Relaxed structures: P63/mmc NiAs(10-10) on Fm-3m ZrN(100)

6 cells of NiAs(10-10) on 10 of ZrN(100), with [1-210] along [01-3]; the film is strained by +0.8% and −3.4% in the plane and +1.3% along its normal. The learned potential PET-MAD placed the film on the substrate, for up to three pairs of terminations. DFT then relaxed up to 6 Å on each side of the interface, with the rest of the substrate held and the rest of the film rigid, and the same atoms of each slab alone.

The interface (48 As, 60 N, 48 Ni and 60 Zr atoms), relaxed in r2SCAN+rVV10:
216
Lattice="3.2387 6.4773 0 -12.9546 6.4773 0 0 0 38.4" pbc="T T F"
N -6.473 3.24 6.58
N -3.234 3.24 6.58
N 0.004 3.24 6.58
N -12.95 6.478 6.58
N -9.712 6.478 6.58
N -6.473 6.478 6.58
N -3.234 6.478 6.58
N 0.004 6.478 6.58
N -9.712 9.717 6.58
N -6.473 9.717 6.58
Zr -1.618 1.62 6.783
Zr -8.095 4.858 6.783
Zr -4.856 4.858 6.783
Zr -1.618 4.858 6.783
Zr 1.621 4.858 6.783
Zr -11.334 8.097 6.783
Zr -8.095 8.097 6.783
Zr -4.856 8.097 6.783
Zr -1.618 8.097 6.783
Zr -8.095 11.336 6.783
N -1.617 1.619 8.935
N -8.095 4.857 8.935
N -4.856 4.857 8.935
N -1.617 4.857 8.935
N 1.621 4.857 8.935
N -11.333 8.096 8.935
N -8.095 8.096 8.935
N -4.856 8.096 8.935
N -1.617 8.096 8.935
N -8.095 11.335 8.935
Zr -3.239 3.237 8.968
Zr -0.001 3.237 8.968
Zr -9.716 6.476 8.968
Zr -6.478 6.476 8.968
Zr -3.239 6.476 8.968
Zr 0 6.476 8.968
Zr 3.238 6.476 8.968
Zr -9.716 9.715 8.968
Zr -6.478 9.715 8.968
Zr -3.239 9.715 8.968
N 0 0 11.244
Zr -1.619 1.619 11.244
N -6.477 3.239 11.244
N -3.239 3.239 11.244
N 0 3.239 11.244
Zr -8.097 4.858 11.244
Zr -4.858 4.858 11.244
Zr -1.619 4.858 11.244
Zr 1.619 4.858 11.244
N -9.716 6.477 11.244
N -6.477 6.477 11.244
N -3.239 6.477 11.244
N 0 6.477 11.244
Zr -11.335 8.097 11.244
Zr -8.097 8.097 11.244
Zr -4.858 8.097 11.244
Zr -1.619 8.097 11.244
N -9.716 9.716 11.244
N -6.477 9.716 11.244
Zr -8.097 11.335 11.244
Zr 0 0 13.534
N -1.619 1.619 13.534
Zr -6.477 3.239 13.534
Zr -3.239 3.239 13.534
Zr 0 3.239 13.534
N -8.097 4.858 13.534
N -4.858 4.858 13.534
N -1.619 4.858 13.534
N 1.619 4.858 13.534
Zr -9.716 6.477 13.534
Zr -6.477 6.477 13.534
Zr -3.239 6.477 13.534
Zr 0 6.477 13.534
N -11.335 8.097 13.534
N -8.097 8.097 13.534
N -4.858 8.097 13.534
N -1.619 8.097 13.534
Zr -9.716 9.716 13.534
Zr -6.477 9.716 13.534
N -8.097 11.335 13.534
Zr -1.626 1.611 15.815
Zr 1.632 4.849 15.824
Zr -8.103 4.881 15.827
Zr -4.852 4.864 15.816
Zr -1.633 4.86 15.824
Zr -11.331 8.07 15.827
Zr -8.098 8.088 15.837
Zr -4.871 8.102 15.824
Zr -1.609 8.094 15.823
Zr -8.1 11.34 15.838
N -3.239 3.237 15.926
N 0 3.236 15.851
N -9.718 6.475 15.947
N -6.469 6.478 15.932
N -3.239 6.484 15.908
N -0.001 6.469 15.903
N 3.228 6.474 15.932
N -9.721 9.705 15.915
N -6.475 9.724 15.912
N -3.241 9.716 15.856
N -1.616 1.672 17.98
N -4.863 4.798 17.976
N 1.631 4.815 18.028
N -8.013 8.105 18.005
N -4.876 8.129 18.028
N -8.19 11.328 18.001
Zr -0.004 3.223 18.092
Zr -6.473 3.252 18.098
N -8.062 4.863 18.054
N -1.661 4.879 18.054
N -11.374 8.087 18.055
N -1.578 8.074 18.053
Zr -3.238 3.236 18.22
Zr -6.452 6.484 18.234
Zr -3.233 6.488 18.202
Zr -0.012 6.466 18.19
Zr 3.207 6.469 18.237
Zr -9.729 9.694 18.197
Zr -6.466 9.728 18.188
Zr -9.722 6.47 18.372
As -4.683 5.969 20.585
As 1.393 6.893 20.594
As -9.085 8.081 20.577
As -7.144 11.248 20.569
As -0.306 3.727 20.713
As -2.991 9.116 20.707
Ni -4.333 3.757 21.549
Ni -7.068 9.087 21.509
Ni -9.169 10.245 21.484
Ni -0.03 1.547 21.63
Ni -2.198 2.618 21.561
Ni -6.497 4.822 21.625
Ni -0.542 5.904 21.597
Ni -8.625 5.987 21.624
Ni -10.857 6.861 21.599
Ni -2.746 6.947 21.59
Ni 1.577 4.765 21.737
Ni -4.866 8.081 21.745
As -2.444 4.792 22.509
As -0.849 8.062 22.508
As -11.047 9.064 22.494
As -5.193 10.261 22.502
As -6.751 6.999 22.572
As -9.488 12.322 22.567
As -8.125 9.664 23.617
As -1.107 2.104 23.666
As -5.424 4.263 23.662
As 0.474 5.363 23.704
As -9.75 6.425 23.671
As -3.762 7.478 23.706
Ni 0.78 3.191 24.672
Ni -1.389 4.259 24.654
Ni -3.54 5.326 24.68
Ni -5.693 6.424 24.674
Ni 2.4 6.42 24.67
Ni -7.853 7.512 24.682
Ni 0.246 7.516 24.678
Ni -10.018 8.586 24.65
Ni -1.903 8.586 24.655
Ni -4.074 9.653 24.67
Ni -6.231 10.741 24.653
Ni -8.397 11.809 24.684
As -3.266 3.184 25.717
As -7.584 5.343 25.717
As -1.647 6.423 25.717
As -11.903 7.502 25.717
As -5.965 8.582 25.717
As -10.283 10.741 25.717
As -0.298 3.723 26.761
As -4.616 5.882 26.761
As 1.322 6.961 26.761
As -8.934 8.041 26.761
As -2.997 9.12 26.761
As -7.315 11.28 26.761
Ni -0.032 1.564 27.8
Ni -2.182 2.645 27.8
Ni -4.35 3.723 27.8
Ni -6.5 4.804 27.8
Ni 1.587 4.803 27.8
Ni -8.668 5.882 27.8
Ni -0.562 5.884 27.8
Ni -10.818 6.963 27.8
Ni -2.731 6.962 27.8
Ni -4.88 8.043 27.8
Ni -7.049 9.121 27.8
Ni -9.199 10.202 27.8
As -2.457 4.804 28.793
As -6.775 6.963 28.793
As -0.838 8.043 28.793
As -11.093 9.122 28.793
As -5.156 10.202 28.793
As -9.474 12.361 28.793
As -1.108 2.102 29.975
As -5.426 4.261 29.975
As 0.511 5.341 29.975
As -9.744 6.42 29.975
As -3.807 7.5 29.975
As -8.125 9.659 29.975
Ni 0.805 3.17 30.811
Ni -1.399 4.275 30.808
Ni -3.513 5.329 30.811
Ni -5.717 6.434 30.808
Ni 2.424 6.409 30.811
Ni -7.832 7.488 30.811
Ni 0.221 7.514 30.808
Ni -10.035 8.594 30.808
Ni -1.894 8.568 30.811
Ni -4.097 9.673 30.808
Ni -6.212 10.727 30.811
Ni -8.416 11.832 30.808
As -3.265 3.183 31.861
As -7.583 5.342 31.861
As -1.646 6.421 31.861
As -11.902 7.501 31.861
As -5.964 8.581 31.861
As -10.282 10.74 31.861

The strained slab of P63/mmc NiAs(10-10) alone (48 As and 48 Ni atoms), relaxed in r2SCAN+rVV10:
96
Lattice="3.2387 6.4773 0 -12.9546 6.4773 0 0 0 25.6" pbc="T T F"
As -0.32 3.721 7.127
As -4.641 5.882 7.126
As 1.33 6.944 7.126
As -8.954 8.038 7.127
As -2.987 9.104 7.126
As -7.31 11.265 7.127
Ni -0.054 1.569 8.193
Ni -2.175 2.619 8.194
Ni -4.371 3.73 8.193
Ni -6.494 4.777 8.193
Ni 1.561 4.8 8.194
Ni -8.691 5.887 8.194
Ni -0.551 5.867 8.193
Ni -10.811 6.938 8.194
Ni -2.758 6.958 8.193
Ni -4.87 8.026 8.193
Ni -7.075 9.119 8.194
Ni -9.188 10.184 8.193
As -2.457 4.79 9.039
As -6.777 6.95 9.037
As -0.851 8.036 9.038
As -11.096 9.109 9.04
As -5.168 10.194 9.04
As -9.485 12.352 9.038
As -1.114 2.094 10.242
As -5.432 4.254 10.242
As 0.504 5.334 10.242
As -9.75 6.413 10.243
As -3.814 7.492 10.242
As -8.132 9.651 10.243
Ni 0.777 3.174 11.237
Ni -1.39 4.255 11.234
Ni -3.542 5.333 11.239
Ni -5.708 6.415 11.233
Ni 2.398 6.411 11.235
Ni -7.86 7.492 11.239
Ni 0.233 7.493 11.238
Ni -10.026 8.574 11.234
Ni -1.92 8.57 11.235
Ni -4.086 9.652 11.235
Ni -6.238 10.729 11.237
Ni -8.404 11.812 11.236
As -3.274 3.175 12.279
As -7.592 5.334 12.279
As -1.655 6.413 12.279
As -11.911 7.493 12.279
As -5.973 8.572 12.279
As -10.291 10.731 12.279
As -0.306 3.713 13.323
As -4.624 5.872 13.323
As 1.314 6.952 13.323
As -8.942 8.031 13.323
As -3.004 9.111 13.323
As -7.323 11.27 13.323
Ni -0.04 1.555 14.362
Ni -2.19 2.636 14.362
Ni -4.358 3.714 14.362
Ni -6.508 4.795 14.362
Ni 1.579 4.793 14.362
Ni -8.677 5.873 14.362
Ni -0.57 5.875 14.362
Ni -10.826 6.954 14.362
Ni -2.739 6.952 14.362
Ni -4.888 8.034 14.362
Ni -7.057 9.111 14.362
Ni -9.207 10.193 14.362
As -2.465 4.794 15.355
As -6.783 6.954 15.355
As -0.845 8.033 15.355
As -11.101 9.113 15.355
As -5.164 10.192 15.355
As -9.482 12.351 15.355
As -1.116 2.093 16.537
As -5.434 4.252 16.537
As 0.503 5.332 16.537
As -9.752 6.411 16.537
As -3.815 7.491 16.537
As -8.133 9.65 16.537
Ni 0.797 3.16 17.373
Ni -1.406 4.266 17.37
Ni -3.521 5.32 17.373
Ni -5.725 6.425 17.37
Ni 2.416 6.399 17.373
Ni -7.84 7.479 17.373
Ni 0.213 7.505 17.37
Ni -10.043 8.584 17.37
Ni -1.902 8.558 17.373
Ni -4.105 9.664 17.37
Ni -6.22 10.717 17.373
Ni -8.424 11.823 17.37
As -3.273 3.173 18.423
As -7.591 5.333 18.423
As -1.654 6.412 18.423
As -11.909 7.492 18.423
As -5.972 8.571 18.423
As -10.29 10.73 18.423
